Relaxed structures: F-43m InP(110) on P4/nmm LaCuOSe(102)

2 cells of InP(110) on 1 of LaCuOSe(102), with [1-10] along [010]; the film is strained by +1.2% and −2.9% in the plane and +0.3% along its normal. The learned potential PET-MAD placed the film on the substrate, for up to three pairs of terminations. DFT then relaxed up to 6 Å on each side of the interface, with the rest of the substrate held and the rest of the film rigid, and the same atoms of each slab alone.

The interface (14 Cu, 22 In, 14 La, 14 O, 22 P and 14 Se atoms), relaxed in r2SCAN+rVV10:
100
Lattice="4.0426 0 0 0 11.9122 0 0 0 56" pbc="T T F"
O 0 1.399 6.806
Se 4.042 9.895 7.165
Cu 0.002 7.51 7.324
La 4.041 3.62 7.483
La 2.017 0.488 7.555
Se 2.021 6.237 7.562
O 2.021 2.746 8.25
Cu 2.023 8.868 8.25
Cu 0.005 10.063 9.63
O 4.042 4.103 9.733
Se 0.002 0.611 10.189
La 4.042 6.408 10.356
La 2.019 3.207 10.604
Se 2.024 8.999 10.714
O 2.022 5.494 11.187
Cu 2.024 11.438 11.167
Cu 0 0.937 12.664
O 0 6.893 12.664
Se 0 3.389 13.151
La 0 9.172 13.31
La 2.021 5.986 13.503
Se 2.021 11.77 13.662
Cu 2.021 2.309 14.149
O 2.021 8.265 14.149
Cu 0 3.681 15.633
O 0 9.637 15.633
Se 0 6.133 16.119
La 0 0.004 16.279
La 2.021 8.729 16.472
Se 2.021 2.601 16.631
Cu 2.021 5.053 17.117
O 2.021 11.009 17.117
O 0 0.469 18.602
Cu 0 6.425 18.602
Se 0 8.876 19.088
La 0 2.748 19.248
La 2.021 11.473 19.44
Se 2.021 5.345 19.6
O 2.021 1.84 20.086
Cu 2.021 7.797 20.086
O 4.041 3.224 21.59
Cu 0.002 9.086 21.578
Se 4.042 11.6 21.91
La 4.041 5.494 22.273
La 2.02 2.278 22.393
Se 2.021 8.038 22.658
Cu 2.021 10.479 22.862
O 2.018 4.563 23.116
Cu 4.034 11.715 24.325
O 4.038 5.965 24.665
Se 4.037 2.296 25.14
Se 2.013 10.695 25.311
La 2.017 4.915 25.419
La 4.037 8.166 25.499
Cu 2.016 1.12 25.552
O 2.015 7.256 26.392
P 4.035 4.87 27.996
P 4.033 10.222 28.087
In 2.012 11.681 28.254
In 2.014 6.375 28.439
P 2.012 1.69 29.986
In 4.033 3.259 29.976
In 4.033 9.264 30.389
P 2.012 7.77 30.475
In 2.01 0.383 32.23
P 4.031 4.593 32.219
In 2.01 6.114 32.375
P 4.031 10.785 32.378
P 2.009 1.734 34.385
In 4.029 3.256 34.385
P 2.009 7.69 34.385
In 4.029 9.212 34.385
In 2.007 0.278 36.471
P 4.03 4.712 36.472
In 2.007 6.234 36.471
P 4.03 10.668 36.472
P 2.009 1.734 38.558
In 4.029 3.256 38.558
P 2.009 7.69 38.558
In 4.029 9.212 38.558
In 2.007 0.278 40.644
P 4.03 4.712 40.645
In 2.007 6.234 40.644
P 4.03 10.668 40.645
P 2.009 1.734 42.731
In 4.029 3.256 42.731
P 2.009 7.69 42.731
In 4.029 9.212 42.731
In 2.012 0.253 44.778
P 4.034 4.68 44.843
In 2.012 6.209 44.778
P 4.034 10.636 44.843
P 2.019 1.725 46.873
P 2.019 7.681 46.873
In 4.04 3.241 46.984
In 4.04 9.197 46.984
In 2.013 5.81 48.532
In 2.013 11.766 48.532
P 4.037 4.534 49.211
P 4.037 10.491 49.211

The strained slab of F-43m InP(110) alone (22 In and 22 P atoms), relaxed in r2SCAN+rVV10:
44
Lattice="4.0426 0 0 0 11.9122 0 0 0 34.56" pbc="T T F"
P 4.024 4.525 6.612
P 4.024 10.481 6.612
In 2.003 5.806 7.299
In 2.002 11.763 7.3
In 4.025 3.253 8.838
In 4.024 9.21 8.838
P 2.003 1.73 8.962
P 2.003 7.687 8.962
P 4.025 4.678 10.994
P 4.025 10.634 10.994
In 2.003 0.252 11.053
In 2.004 6.208 11.053
P 2.003 1.732 13.109
In 4.023 3.253 13.109
P 2.003 7.688 13.109
In 4.023 9.209 13.109
In 2.002 0.275 15.195
P 4.024 4.71 15.196
In 2.002 6.231 15.195
P 4.024 10.666 15.196
P 2.003 1.732 17.282
In 4.023 3.253 17.282
P 2.003 7.688 17.282
In 4.023 9.209 17.282
In 2.002 0.275 19.368
P 4.024 4.71 19.369
In 2.002 6.231 19.368
P 4.024 10.666 19.369
P 2.003 1.732 21.455
In 4.023 3.253 21.455
P 2.003 7.688 21.455
In 4.023 9.209 21.455
In 2.007 0.25 23.502
In 2.007 6.206 23.502
P 4.029 4.677 23.567
P 4.029 10.633 23.567
P 2.013 1.723 25.597
P 2.013 7.679 25.597
In 4.035 3.238 25.708
In 4.035 9.194 25.708
In 2.008 5.808 27.256
In 2.008 11.764 27.256
P 4.031 4.532 27.935
P 4.031 10.488 27.935
